Relaxed crystal structures

AlZr3S6 (P321), relaxed in r2SCAN+rVV10:
{"group": "P321", "cell": {"a": 6.425, "c": 11.709}, "sites": [["S", "3e", 0.3196, 0, 0], ["Al", "2d", "1/3", "2/3", 0.021], ["S", "2d", "1/3", "2/3", 0.2449], ["S", "2d", "1/3", "2/3", 0.7476], ["S", "2c", 0, 0, 0.246], ["Zr", "6g", 0.6724, -0.0015, 0.3661], ["S", "3f", 0.3343, 0, 0.5]]}

Zr2S3 (P63/mmc), relaxed in r2SCAN+rVV10:
{"group": "P6_3/mmc", "cell": {"a": 3.721, "c": 17.599}, "sites": [["Zr", "4e", 0, 0, 0.1612], ["S", "2c", "1/3", "2/3", 0.25], ["S", "4f", "2/3", "1/3", 0.0831]]}

NaZr2S4 (R-3m), relaxed in r2SCAN+rVV10:
{"group": "R-3m", "cell": {"a": 3.659, "c": 37.845}, "sites": [["Na", "3a", 0, 0, 0], ["S", "6c", 0, 0, 0.7152], ["Zr", "6c", 0, 0, 0.4233], ["S", "6c", 0, 0, 0.1278]]}

K2Zr2S5 (C2/m), relaxed in r2SCAN+rVV10:
{"group": "C2/m", "cell": {"a": 36.031, "b": 3.755, "c": 7.788, "beta": 114.99}, "sites": [["Zr", "4i", 0.1028, 0, 0.9018], ["Zr", "4i", 0.7037, 0, 0.9785], ["S", "4i", 0.0611, 0, 0.0748], ["S", "4i", 0.6524, 0, 0.1186], ["S", "4i", 0.2479, 0, 0.1931], ["S", "4i", 0.1615, 0, 0.7564], ["S", "4i", 0.5679, 0, 0.6663], ["K", "4i", 0.6192, 0, 0.4128], ["K", "4i", 0.4934, 0, 0.7698]]}

Mg7Zr2S11 (C2/m), relaxed in r2SCAN+rVV10:
{"group": "C2/m", "cell": {"a": 12.186, "b": 3.673, "c": 17.229, "beta": 89.72}, "sites": [["S", "2a", 0, 0, 0], ["S", "4i", 0.725, 0, 0.0959], ["Zr", "4i", 0.0924, 0, 0.1222], ["S", "4i", 0.4615, 0, 0.1859], ["Mg", "4i", 0.8183, 0, 0.2259], ["S", "4i", 0.1832, 0, 0.2725], ["Mg", "4i", 0.5473, 0, 0.3194], ["S", "4i", 0.9092, 0, 0.3637], ["Mg", "4i", 0.274, 0, 0.4091], ["S", "4i", 0.6368, 0, 0.4545], ["Mg", "2c", 0, 0, 0.5]]}

Na4Zr5S11 (P2/m), relaxed in PBEsol:
{"group": "P2/m", "cell": {"a": 7.81, "b": 3.652, "c": 16.821, "beta": 109.57}, "sites": [["Zr", "1a", 0, 0, 0], ["Zr", "2n", 0.9286, 0.5, 0.1664], ["Zr", "2m", 0.8398, 0, 0.3502], ["S", "1c", 0, 0, 0.5], ["S", "2n", 0.0604, 0.5, 0.3308], ["S", "2m", 0.16, 0, 0.1635], ["S", "2n", 0.2261, 0.5, 0.9907], ["S", "2m", 0.2869, 0, 0.8182], ["S", "2n", 0.3894, 0.5, 0.6548], ["Na", "2m", 0.3422, 0, 0.3483], ["Na", "2n", 0.4371, 0.5, 0.1619]]}

NaZr2S4 (R-3m), relaxed in PBEsol:
{"group": "R-3m", "cell": {"a": 3.614, "c": 38.087}, "sites": [["Na", "3a", 0, 0, 0], ["S", "6c", 0, 0, 0.7157], ["Zr", "6c", 0, 0, 0.4235], ["S", "6c", 0, 0, 0.1281]]}

Na4Zr5S11 (P2/m), relaxed in PBEsol:
{"group": "P2/m", "cell": {"a": 7.318, "b": 3.622, "c": 16.599, "beta": 95.09}, "sites": [["Zr", "1a", 0, 0, 0], ["Zr", "2n", 0.9194, 0.5, 0.1771], ["Zr", "2m", 0.8229, 0, 0.3673], ["S", "1c", 0, 0, 0.5], ["S", "2n", 0.0513, 0.5, 0.3245], ["S", "2m", 0.1513, 0, 0.1469], ["S", "2n", 0.2347, 0.5, 0.9671], ["S", "2m", 0.3098, 0, 0.7851], ["S", "2n", 0.3953, 0.5, 0.5985], ["Na", "2m", 0.3133, 0, 0.4157], ["Na", "2n", 0.4393, 0.5, 0.1268]]}

Mg7Zr2S11 (Immm), relaxed in PBEsol:
{"group": "Immm", "cell": {"a": 5.123, "b": 3.672, "c": 41.155}, "sites": [["Mg", "2a", 0, 0, 0], ["Mg", "4i", 0, 0, 0.5447], ["Mg", "4i", 0, 0, 0.0891], ["Mg", "4i", 0, 0, 0.6347], ["Zr", "4i", 0, 0, 0.1852], ["S", "2b", 0, 0.5, 0.5], ["S", "4j", 0.5, 0, 0.5448], ["S", "4j", 0.5, 0, 0.089], ["S", "4j", 0.5, 0, 0.6349], ["S", "4j", 0.5, 0, 0.1761], ["S", "4j", 0.5, 0, 0.7228]]}

Mg7Zr2S11 (C2/m), relaxed in PBEsol:
{"group": "C2/m", "cell": {"a": 12.167, "b": 3.658, "c": 17.194, "beta": 89.97}, "sites": [["S", "2a", 0, 0, 0], ["S", "4i", 0.7227, 0, 0.0961], ["Zr", "4i", 0.0907, 0, 0.123], ["S", "4i", 0.4602, 0, 0.1853], ["Mg", "4i", 0.8172, 0, 0.2259], ["S", "4i", 0.1817, 0, 0.2721], ["Mg", "4i", 0.5465, 0, 0.3192], ["S", "4i", 0.9085, 0, 0.3634], ["Mg", "4i", 0.2734, 0, 0.4089], ["S", "4i", 0.6366, 0, 0.4545], ["Mg", "2c", 0, 0, 0.5]]}

Mn7Zr2S11 (C2/m), relaxed in r2SCAN+rVV10:
{"group": "C2/m", "cell": {"a": 12.067, "b": 3.658, "c": 17.158, "beta": 89.9}, "sites": [["S", "2a", 0, 0, 0], ["S", "4i", 0.7279, 0, 0.0967], ["Zr", "4i", 0.0929, 0, 0.1231], ["S", "4i", 0.4614, 0, 0.187], ["Mn", "4i", 0.8185, 0, 0.2258], ["S", "4i", 0.184, 0, 0.2734], ["Mn", "4i", 0.5478, 0, 0.3196], ["S", "4i", 0.9092, 0, 0.3642], ["Mn", "4i", 0.2749, 0, 0.4098], ["S", "4i", 0.6367, 0, 0.4546], ["Mn", "2c", 0, 0, 0.5]]}
